Relaxed structures from a DFT study of Rh(CH2CHCH2)3 adsorbed on Rh(111) precovered with 10.2 O per nm²

They can include metastable forms and reference structures, such as a clean host or a free molecule. Learned potentials proposed many of the starting structures, and made any amorphous part.

A slab (C9H15O16Rh101), relaxed in rev-vdW-DF2 with the first 50 atoms held:
141
Lattice="13.4753 0 0 -6.7377 11.67 0 0 0 27.5" pbc="T T F"
Rh 0 1.556 6
Rh 2.695 1.556 6
Rh 5.39 1.556 6
Rh 8.085 1.556 6
Rh 10.78 1.556 6
Rh -1.347 3.89 6
Rh 1.348 3.89 6
Rh 4.043 3.89 6
Rh 6.738 3.89 6
Rh 9.433 3.89 6
Rh -2.695 6.224 6
Rh 0 6.224 6
Rh 2.695 6.224 6
Rh 5.39 6.224 6
Rh 8.085 6.224 6
Rh -4.043 8.558 6
Rh -1.347 8.558 6
Rh 1.348 8.558 6
Rh 4.043 8.558 6
Rh 6.738 8.558 6
Rh -5.39 10.892 6
Rh -2.695 10.892 6
Rh 0 10.892 6
Rh 2.695 10.892 6
Rh 5.39 10.892 6
Rh 1.348 0.778 8.2
Rh 4.043 0.778 8.2
Rh 6.738 0.778 8.2
Rh 9.433 0.778 8.2
Rh 12.128 0.778 8.2
Rh 0 3.112 8.2
Rh 2.695 3.112 8.2
Rh 5.39 3.112 8.2
Rh 8.085 3.112 8.2
Rh 10.78 3.112 8.2
Rh -1.347 5.446 8.2
Rh 1.348 5.446 8.2
Rh 4.043 5.446 8.2
Rh 6.738 5.446 8.2
Rh 9.433 5.446 8.2
Rh -2.695 7.78 8.2
Rh 0 7.78 8.2
Rh 2.695 7.78 8.2
Rh 5.39 7.78 8.2
Rh 8.085 7.78 8.2
Rh -4.043 10.114 8.2
Rh -1.347 10.114 8.2
Rh 1.348 10.114 8.2
Rh 4.043 10.114 8.2
Rh 6.738 10.114 8.2
Rh 1.348 2.334 10.331
Rh -2.679 4.672 10.344
Rh -1.35 6.994 10.347
Rh 5.395 9.335 10.326
Rh 0 0.002 10.409
Rh 2.696 0.003 10.39
Rh 5.392 0.003 10.356
Rh 4.042 2.33 10.392
Rh 6.746 2.331 10.387
Rh 9.44 2.328 10.364
Rh 12.132 2.32 10.386
Rh 0.002 4.684 10.409
Rh 2.689 4.662 10.405
Rh 5.378 4.673 10.374
Rh 8.082 4.663 10.364
Rh 1.357 7.004 10.365
Rh 4.047 6.999 10.401
Rh 6.735 7.006 10.384
Rh 9.43 7 10.363
Rh -2.697 9.332 10.367
Rh 0.003 9.33 10.368
Rh 2.703 9.322 10.354
Rh 8.082 9.339 10.38
Rh 1.357 11.667 10.372
Rh 4.042 11.66 10.386
Rh 9.44 3.873 12.492
Rh -1.359 8.526 12.528
Rh 5.418 1.478 12.607
Rh 10.749 1.539 12.594
Rh 8.133 1.599 12.627
Rh -1.398 3.917 12.595
Rh 6.793 3.853 12.597
Rh 8.122 6.238 12.579
Rh 2.647 6.251 12.595
Rh -4.046 8.533 12.59
Rh 1.351 8.556 12.64
Rh 6.739 8.568 12.644
Rh -2.617 10.88 12.631
Rh -0.008 10.9 12.621
Rh 2.643 10.888 12.567
Rh 5.369 10.947 12.643
Rh -0.068 1.568 12.669
Rh 2.692 1.558 12.653
Rh 1.279 3.894 12.671
Rh 0.007 6.247 12.706
Rh 4.041 8.578 12.658
Rh -5.326 10.883 12.73
Rh 4.053 3.877 12.753
Rh 5.422 6.194 12.777
Rh -2.718 6.206 12.898
O 6.717 10.138 13.848
O 1.318 0.807 13.861
O 5.487 3.002 13.858
O 2.648 3.108 13.873
O -0.126 3.158 13.892
O 10.671 4.472 13.928
O 6.9 5.37 13.879
O 3.946 5.495 13.881
O 1.404 7.021 13.92
O -1.288 7.143 13.925
O 9.292 7.085 13.94
O 5.396 7.814 13.874
O -3.91 10.052 13.874
O 1.288 10.123 13.886
O 3.985 10.2 13.853
O -1.31 11.654 13.95
C 10.619 1.572 14.787
H 9.105 0.039 14.937
C 9.249 1.117 14.878
C 8.067 1.921 14.924
H 8.091 3.01 14.892
H 10.853 2.625 14.968
H 11.381 0.852 15.1
H 7.101 1.45 15.12
H 8.731 4.679 16.397
H 10.499 4.151 16.466
H 1.025 11.182 16.606
C 9.494 4.073 16.89
Rh 9.21 1.846 17.001
H 3.463 10.791 16.978
C 1.536 11.645 17.455
C 2.905 11.427 17.671
H 6.644 1.352 17.895
C 7.651 1.04 18.183
C 9.308 3.626 18.206
H 11.265 2.677 18.415
C 10.213 2.651 18.716
H 8.38 3.849 18.738
H 3.352 11.577 18.653
H 7.904 1.198 19.235
H 10.022 2.205 19.695

A slab (C9H15O16Rh101), relaxed in rev-vdW-DF2 with the first 50 atoms held:
141
Lattice="13.4753 0 0 -6.7377 11.67 0 0 0 27.5" pbc="T T F"
Rh 0 1.556 6
Rh 2.695 1.556 6
Rh 5.39 1.556 6
Rh 8.085 1.556 6
Rh 10.78 1.556 6
Rh -1.347 3.89 6
Rh 1.348 3.89 6
Rh 4.043 3.89 6
Rh 6.738 3.89 6
Rh 9.433 3.89 6
Rh -2.695 6.224 6
Rh 0 6.224 6
Rh 2.695 6.224 6
Rh 5.39 6.224 6
Rh 8.085 6.224 6
Rh -4.043 8.558 6
Rh -1.347 8.558 6
Rh 1.348 8.558 6
Rh 4.043 8.558 6
Rh 6.738 8.558 6
Rh -5.39 10.892 6
Rh -2.695 10.892 6
Rh 0 10.892 6
Rh 2.695 10.892 6
Rh 5.39 10.892 6
Rh 1.348 0.778 8.2
Rh 4.043 0.778 8.2
Rh 6.738 0.778 8.2
Rh 9.433 0.778 8.2
Rh 12.128 0.778 8.2
Rh 0 3.112 8.2
Rh 2.695 3.112 8.2
Rh 5.39 3.112 8.2
Rh 8.085 3.112 8.2
Rh 10.78 3.112 8.2
Rh -1.347 5.446 8.2
Rh 1.348 5.446 8.2
Rh 4.043 5.446 8.2
Rh 6.738 5.446 8.2
Rh 9.433 5.446 8.2
Rh -2.695 7.78 8.2
Rh 0 7.78 8.2
Rh 2.695 7.78 8.2
Rh 5.39 7.78 8.2
Rh 8.085 7.78 8.2
Rh -4.043 10.114 8.2
Rh -1.347 10.114 8.2
Rh 1.348 10.114 8.2
Rh 4.043 10.114 8.2
Rh 6.738 10.114 8.2
Rh 1.348 2.333 10.331
Rh -2.679 4.672 10.344
Rh -1.35 6.994 10.347
Rh 5.395 9.335 10.326
Rh 0 0.002 10.409
Rh 2.697 0.003 10.39
Rh 5.392 0.003 10.356
Rh 4.043 2.33 10.393
Rh 6.746 2.331 10.387
Rh 9.44 2.328 10.364
Rh 12.132 2.32 10.386
Rh 0.002 4.684 10.408
Rh 2.69 4.662 10.405
Rh 5.378 4.672 10.374
Rh 8.082 4.663 10.364
Rh 1.357 7.004 10.365
Rh 4.047 6.999 10.401
Rh 6.735 7.006 10.384
Rh 9.43 7 10.363
Rh -2.697 9.332 10.367
Rh 0.003 9.33 10.368
Rh 2.703 9.322 10.354
Rh 8.082 9.339 10.38
Rh 1.357 11.666 10.372
Rh 4.042 11.66 10.386
Rh 9.44 3.872 12.493
Rh -1.358 8.526 12.528
Rh 5.418 1.478 12.608
Rh 10.75 1.539 12.592
Rh 8.133 1.597 12.627
Rh -1.397 3.917 12.593
Rh 6.795 3.853 12.598
Rh 8.122 6.238 12.579
Rh 2.648 6.251 12.595
Rh -4.046 8.533 12.59
Rh 1.351 8.556 12.641
Rh 6.739 8.568 12.644
Rh -2.617 10.879 12.631
Rh -0.007 10.9 12.621
Rh 2.643 10.888 12.568
Rh 5.369 10.947 12.642
Rh -0.068 1.568 12.668
Rh 2.692 1.558 12.653
Rh 1.28 3.894 12.67
Rh 0.008 6.247 12.706
Rh 4.042 8.578 12.658
Rh -5.326 10.883 12.73
Rh 4.055 3.877 12.754
Rh 5.422 6.193 12.777
Rh -2.718 6.207 12.895
O 6.717 10.138 13.848
O 1.319 0.807 13.861
O 5.488 3.001 13.859
O 2.648 3.108 13.873
O -0.126 3.158 13.891
O 10.673 4.473 13.926
O 6.9 5.37 13.88
O 3.947 5.495 13.881
O 1.404 7.021 13.92
O -1.288 7.143 13.924
O 9.293 7.085 13.939
O 5.396 7.814 13.874
O -3.91 10.052 13.874
O 1.288 10.123 13.886
O 3.986 10.2 13.853
O -1.31 11.653 13.95
C 10.626 1.577 14.786
H 9.129 0.028 14.948
C 9.261 1.108 14.883
C 8.07 1.897 14.931
H 8.079 2.986 14.895
H 10.85 2.633 14.961
H 11.397 0.866 15.097
H 7.112 1.414 15.135
H 10.457 4.207 16.398
H 8.674 4.68 16.392
H 1.107 11.169 16.67
C 9.473 4.101 16.86
Rh 9.254 1.865 16.993
H 3.562 10.831 16.973
C 1.634 11.653 17.498
C 3.013 11.464 17.674
H 6.726 1.33 17.974
C 7.748 1.042 18.233
C 9.347 3.656 18.184
H 11.336 2.763 18.325
H 3.487 11.636 18.641
C 10.297 2.71 18.666
H 8.433 3.857 18.749
H 8.032 1.218 19.274
H 10.156 2.265 19.653

A slab (C9H15O16Rh101), relaxed in rev-vdW-DF2 with the first 50 atoms held:
141
Lattice="13.4753 0 0 -6.7377 11.67 0 0 0 27.5" pbc="T T F"
Rh 0 1.556 6
Rh 2.695 1.556 6
Rh 5.39 1.556 6
Rh 8.085 1.556 6
Rh 10.78 1.556 6
Rh -1.347 3.89 6
Rh 1.348 3.89 6
Rh 4.043 3.89 6
Rh 6.738 3.89 6
Rh 9.433 3.89 6
Rh -2.695 6.224 6
Rh 0 6.224 6
Rh 2.695 6.224 6
Rh 5.39 6.224 6
Rh 8.085 6.224 6
Rh -4.043 8.558 6
Rh -1.347 8.558 6
Rh 1.348 8.558 6
Rh 4.043 8.558 6
Rh 6.738 8.558 6
Rh -5.39 10.892 6
Rh -2.695 10.892 6
Rh 0 10.892 6
Rh 2.695 10.892 6
Rh 5.39 10.892 6
Rh 1.348 0.778 8.2
Rh 4.043 0.778 8.2
Rh 6.738 0.778 8.2
Rh 9.433 0.778 8.2
Rh 12.128 0.778 8.2
Rh 0 3.112 8.2
Rh 2.695 3.112 8.2
Rh 5.39 3.112 8.2
Rh 8.085 3.112 8.2
Rh 10.78 3.112 8.2
Rh -1.347 5.446 8.2
Rh 1.348 5.446 8.2
Rh 4.043 5.446 8.2
Rh 6.738 5.446 8.2
Rh 9.433 5.446 8.2
Rh -2.695 7.78 8.2
Rh 0 7.78 8.2
Rh 2.695 7.78 8.2
Rh 5.39 7.78 8.2
Rh 8.085 7.78 8.2
Rh -4.043 10.114 8.2
Rh -1.347 10.114 8.2
Rh 1.348 10.114 8.2
Rh 4.043 10.114 8.2
Rh 6.738 10.114 8.2
Rh 5.393 0.009 10.342
Rh 10.78 0.013 10.336
Rh 8.074 4.657 10.335
Rh 8.09 0.004 10.374
Rh -1.347 2.347 10.377
Rh 1.348 2.337 10.373
Rh 4.041 2.33 10.356
Rh 6.746 2.34 10.365
Rh 9.432 2.343 10.362
Rh -2.678 4.67 10.371
Rh 0.016 4.679 10.385
Rh 2.699 4.673 10.415
Rh 5.364 4.682 10.377
Rh -1.347 6.993 10.379
Rh 1.344 6.993 10.365
Rh 4.036 6.998 10.404
Rh 6.742 6.999 10.364
Rh 9.433 6.994 10.394
Rh -5.39 9.336 10.369
Rh -2.692 9.344 10.38
Rh -0.002 9.327 10.389
Rh 2.684 9.321 10.37
Rh 5.387 9.335 10.37
Rh -6.736 11.665 10.379
Rh -4.048 11.661 10.39
Rh 9.41 3.853 12.518
Rh 0.053 10.903 12.523
Rh 2.675 10.916 12.497
Rh -0.046 1.512 12.582
Rh 2.699 1.516 12.607
Rh 5.463 1.512 12.606
Rh 8.147 1.564 12.647
Rh 10.737 1.612 12.567
Rh 6.741 3.839 12.579
Rh -1.37 3.861 12.608
Rh 8.067 6.196 12.617
Rh -4.072 8.589 12.58
Rh -1.387 8.6 12.611
Rh 1.336 8.617 12.649
Rh 6.778 8.553 12.602
Rh 5.359 10.947 12.595
Rh 4.067 3.879 12.681
Rh 2.744 6.212 12.676
Rh 5.354 6.209 12.656
Rh 4.066 8.626 12.74
Rh -2.629 10.914 12.684
Rh 1.344 3.833 12.787
Rh -2.723 6.224 12.799
Rh 0.003 6.26 12.862
Rh -5.417 10.886 12.881
O 6.723 5.4 13.84
O 2.792 0.036 13.928
O 13.33 0.07 13.941
O -0.1 2.993 13.877
O 2.76 3.02 13.894
O 5.447 3.041 13.864
O -1.402 5.332 13.924
O 9.349 5.285 13.862
O 1.451 5.44 13.925
O 2.674 7.807 13.865
O 5.459 7.785 13.87
O -2.755 7.916 13.883
O -0.032 7.979 13.905
O 8.091 9.19 13.943
O 3.965 10.281 13.873
O -1.155 11.605 13.901
C 10.544 1.63 14.735
C 9.181 1.13 14.818
H 9.071 0.045 14.87
C 7.988 1.91 14.928
H 10.731 2.689 14.94
H 7.993 3 14.921
H 11.338 0.94 15.038
H 7.036 1.418 15.138
H 10.472 4.194 16.397
H 8.691 4.676 16.419
H 1.064 11.164 16.639
H 3.528 10.794 16.842
C 9.489 4.078 16.864
Rh 9.249 1.838 16.959
C 1.628 11.623 17.456
C 3.01 11.417 17.576
H 6.749 1.302 18.017
C 7.777 1.002 18.233
C 9.385 3.602 18.178
H 11.37 2.693 18.258
H 3.521 11.565 18.528
C 10.337 2.638 18.618
H 8.484 3.798 18.766
H 8.097 1.153 19.268
H 10.214 2.173 19.598

A slab (C9H15O16Rh101), relaxed in rev-vdW-DF2 with the first 50 atoms held:
141
Lattice="13.4753 0 0 -6.7377 11.67 0 0 0 27.5" pbc="T T F"
Rh 0 1.556 6
Rh 2.695 1.556 6
Rh 5.39 1.556 6
Rh 8.085 1.556 6
Rh 10.78 1.556 6
Rh -1.347 3.89 6
Rh 1.348 3.89 6
Rh 4.043 3.89 6
Rh 6.738 3.89 6
Rh 9.433 3.89 6
Rh -2.695 6.224 6
Rh 0 6.224 6
Rh 2.695 6.224 6
Rh 5.39 6.224 6
Rh 8.085 6.224 6
Rh -4.043 8.558 6
Rh -1.347 8.558 6
Rh 1.348 8.558 6
Rh 4.043 8.558 6
Rh 6.738 8.558 6
Rh -5.39 10.892 6
Rh -2.695 10.892 6
Rh 0 10.892 6
Rh 2.695 10.892 6
Rh 5.39 10.892 6
Rh 1.348 0.778 8.2
Rh 4.043 0.778 8.2
Rh 6.738 0.778 8.2
Rh 9.433 0.778 8.2
Rh 12.128 0.778 8.2
Rh 0 3.112 8.2
Rh 2.695 3.112 8.2
Rh 5.39 3.112 8.2
Rh 8.085 3.112 8.2
Rh 10.78 3.112 8.2
Rh -1.347 5.446 8.2
Rh 1.348 5.446 8.2
Rh 4.043 5.446 8.2
Rh 6.738 5.446 8.2
Rh 9.433 5.446 8.2
Rh -2.695 7.78 8.2
Rh 0 7.78 8.2
Rh 2.695 7.78 8.2
Rh 5.39 7.78 8.2
Rh 8.085 7.78 8.2
Rh -4.043 10.114 8.2
Rh -1.347 10.114 8.2
Rh 1.348 10.114 8.2
Rh 4.043 10.114 8.2
Rh 6.738 10.114 8.2
Rh 10.777 0.013 10.33
Rh 0.013 4.667 10.349
Rh 8.075 4.657 10.336
Rh 5.395 0.004 10.352
Rh -1.347 2.344 10.377
Rh 1.348 2.334 10.372
Rh 4.038 2.329 10.353
Rh 6.748 2.337 10.36
Rh 9.429 2.342 10.365
Rh -2.678 4.67 10.369
Rh 2.7 4.673 10.415
Rh 5.365 4.683 10.376
Rh -4.04 6.996 10.392
Rh -1.345 6.999 10.399
Rh 1.337 6.997 10.372
Rh 4.039 6.996 10.403
Rh 6.746 6.999 10.367
Rh -5.389 9.337 10.38
Rh -2.695 9.345 10.375
Rh -0.005 9.326 10.362
Rh 2.693 9.322 10.354
Rh 5.391 9.332 10.378
Rh -4.05 11.664 10.386
Rh 1.338 11.664 10.407
Rh 6.738 11.665 10.383
Rh 9.416 3.86 12.521
Rh 2.71 10.922 12.486
Rh -0.052 1.514 12.587
Rh 2.687 1.528 12.61
Rh 5.473 1.55 12.575
Rh 10.738 1.618 12.567
Rh -1.369 3.868 12.62
Rh 6.744 3.854 12.578
Rh 0.013 6.225 12.643
Rh 8.086 6.199 12.621
Rh 6.784 8.543 12.611
Rh -4.034 8.577 12.608
Rh -1.332 8.579 12.641
Rh 1.317 8.577 12.613
Rh 0.06 10.897 12.632
Rh 5.357 10.934 12.603
Rh 8.147 1.567 12.658
Rh 4.057 3.897 12.681
Rh 2.731 6.222 12.658
Rh 5.354 6.215 12.66
Rh -2.67 10.921 12.678
Rh 1.34 3.837 12.811
Rh -2.707 6.237 12.778
Rh 4.045 8.614 12.766
Rh -5.429 10.876 12.865
O 6.735 5.409 13.839
O 2.761 0.037 13.921
O 5.489 0.051 13.872
O 13.329 0.063 13.936
O -0.107 2.994 13.887
O 2.762 3.032 13.9
O 5.445 3.065 13.86
O 9.38 5.294 13.865
O -1.329 5.404 13.875
O 1.379 5.501 13.885
O 2.628 7.793 13.879
O 5.46 7.783 13.882
O -2.693 7.898 13.908
O 8.105 9.184 13.94
O 0.039 9.345 13.91
O 3.966 10.273 13.885
C 10.533 1.635 14.733
H 9.059 0.049 14.846
C 9.169 1.135 14.81
C 7.976 1.917 14.928
H 7.984 3.007 14.932
H 11.324 0.943 15.041
H 10.716 2.691 14.954
H 7.02 1.429 15.124
H 10.46 4.113 16.516
H 8.688 4.626 16.476
H 1.007 11.106 16.531
H 3.461 10.726 16.816
C 9.457 4.005 16.939
Rh 9.185 1.772 16.971
C 1.541 11.544 17.38
C 2.917 11.33 17.548
H 6.645 1.213 17.912
C 7.663 0.904 18.162
C 9.292 3.504 18.239
H 11.26 2.566 18.378
H 3.391 11.451 18.522
C 10.213 2.517 18.695
H 8.371 3.699 18.794
H 7.941 1.026 19.212
H 10.043 2.032 19.659

A slab (C9H15O16Rh101), relaxed in rev-vdW-DF2 with the first 50 atoms held:
141
Lattice="13.4753 0 0 -6.7377 11.67 0 0 0 27.5" pbc="T T F"
Rh 0 1.556 6
Rh 2.695 1.556 6
Rh 5.39 1.556 6
Rh 8.085 1.556 6
Rh 10.78 1.556 6
Rh -1.347 3.89 6
Rh 1.348 3.89 6
Rh 4.043 3.89 6
Rh 6.738 3.89 6
Rh 9.433 3.89 6
Rh -2.695 6.224 6
Rh 0 6.224 6
Rh 2.695 6.224 6
Rh 5.39 6.224 6
Rh 8.085 6.224 6
Rh -4.043 8.558 6
Rh -1.347 8.558 6
Rh 1.348 8.558 6
Rh 4.043 8.558 6
Rh 6.738 8.558 6
Rh -5.39 10.892 6
Rh -2.695 10.892 6
Rh 0 10.892 6
Rh 2.695 10.892 6
Rh 5.39 10.892 6
Rh 1.348 0.778 8.2
Rh 4.043 0.778 8.2
Rh 6.738 0.778 8.2
Rh 9.433 0.778 8.2
Rh 12.128 0.778 8.2
Rh 0 3.112 8.2
Rh 2.695 3.112 8.2
Rh 5.39 3.112 8.2
Rh 8.085 3.112 8.2
Rh 10.78 3.112 8.2
Rh -1.347 5.446 8.2
Rh 1.348 5.446 8.2
Rh 4.043 5.446 8.2
Rh 6.738 5.446 8.2
Rh 9.433 5.446 8.2
Rh -2.695 7.78 8.2
Rh 0 7.78 8.2
Rh 2.695 7.78 8.2
Rh 5.39 7.78 8.2
Rh 8.085 7.78 8.2
Rh -4.043 10.114 8.2
Rh -1.347 10.114 8.2
Rh 1.348 10.114 8.2
Rh 4.043 10.114 8.2
Rh 6.738 10.114 8.2
Rh -1.339 2.343 10.349
Rh 6.724 6.992 10.338
Rh 2.713 0.017 10.381
Rh 5.393 0.003 10.401
Rh 10.776 0.015 10.376
Rh 1.344 2.335 10.354
Rh 4.047 2.347 10.352
Rh 6.745 2.333 10.356
Rh 9.434 2.327 10.406
Rh -2.689 4.683 10.38
Rh -0.007 4.672 10.37
Rh 2.686 4.665 10.396
Rh 5.403 4.665 10.384
Rh 8.097 4.67 10.366
Rh -1.333 7.009 10.365
Rh 1.358 6.991 10.367
Rh 4.048 7.009 10.365
Rh 9.416 7.01 10.363
Rh -2.683 9.335 10.355
Rh 0.006 9.329 10.406
Rh 2.685 9.341 10.365
Rh 5.387 9.343 10.38
Rh 8.086 9.325 10.353
Rh -6.73 11.657 10.374
Rh 1.345 11.66 10.369
Rh -2.734 6.262 12.514
Rh 6.722 8.543 12.525
Rh -5.4 10.852 12.52
Rh 0.053 1.488 12.602
Rh 2.706 1.558 12.613
Rh 5.389 1.551 12.614
Rh 4.059 3.901 12.637
Rh 9.464 3.908 12.615
Rh 0.02 6.204 12.617
Rh 8.061 6.264 12.648
Rh 1.354 8.545 12.632
Rh 4.066 8.576 12.611
Rh 0.035 10.892 12.64
Rh 2.719 10.902 12.638
Rh 5.445 10.874 12.64
Rh 8.137 1.518 12.655
Rh 10.832 1.615 12.68
Rh 1.302 3.89 12.672
Rh 6.78 3.896 12.65
Rh -1.375 3.98 12.672
Rh 2.745 6.174 12.652
Rh 5.406 6.228 12.693
Rh -4.084 8.552 12.656
Rh -2.723 10.911 12.656
Rh -1.384 8.563 12.897
O 6.764 2.318 13.833
O 2.726 7.769 13.832
O 12.189 0.762 13.882
O 1.351 2.286 13.865
O 4.055 2.302 13.861
O 10.768 3.17 13.923
O -0.004 4.715 13.925
O 8.162 4.716 13.866
O 4.077 5.396 13.924
O 6.738 7.152 13.905
O -2.831 7.62 13.919
O 0.067 7.719 13.901
O 4.098 10.1 13.874
O -4.171 10.167 13.88
O -1.335 10.276 13.926
O 1.399 11.624 13.91
H 6.649 9.861 15.229
H 3.285 0.177 15.358
H 7.956 8.722 15.886
H -3.357 9.426 15.991
H -0.444 0.931 16.102
C 7.214 9.495 16.088
H 1.156 1.829 16.282
C 3.431 0.414 16.414
H 3.602 1.468 16.643
C 0.435 1.136 16.717
C -3.26 9.753 17.029
Rh -5.044 11.045 17.294
C -2.863 11.077 17.3
C 6.71 9.71 17.385
H 5.763 10.244 17.495
H -3.063 8.97 17.763
C 0.385 0.908 18.106
H -2.42 11.339 18.264
H 8.216 8.616 18.517
C 7.504 9.441 18.526
H 12.949 0.507 18.556
H 2.377 1.633 18.614
C 1.577 0.938 18.873
H 7.135 9.735 19.511
H 1.55 0.612 19.914
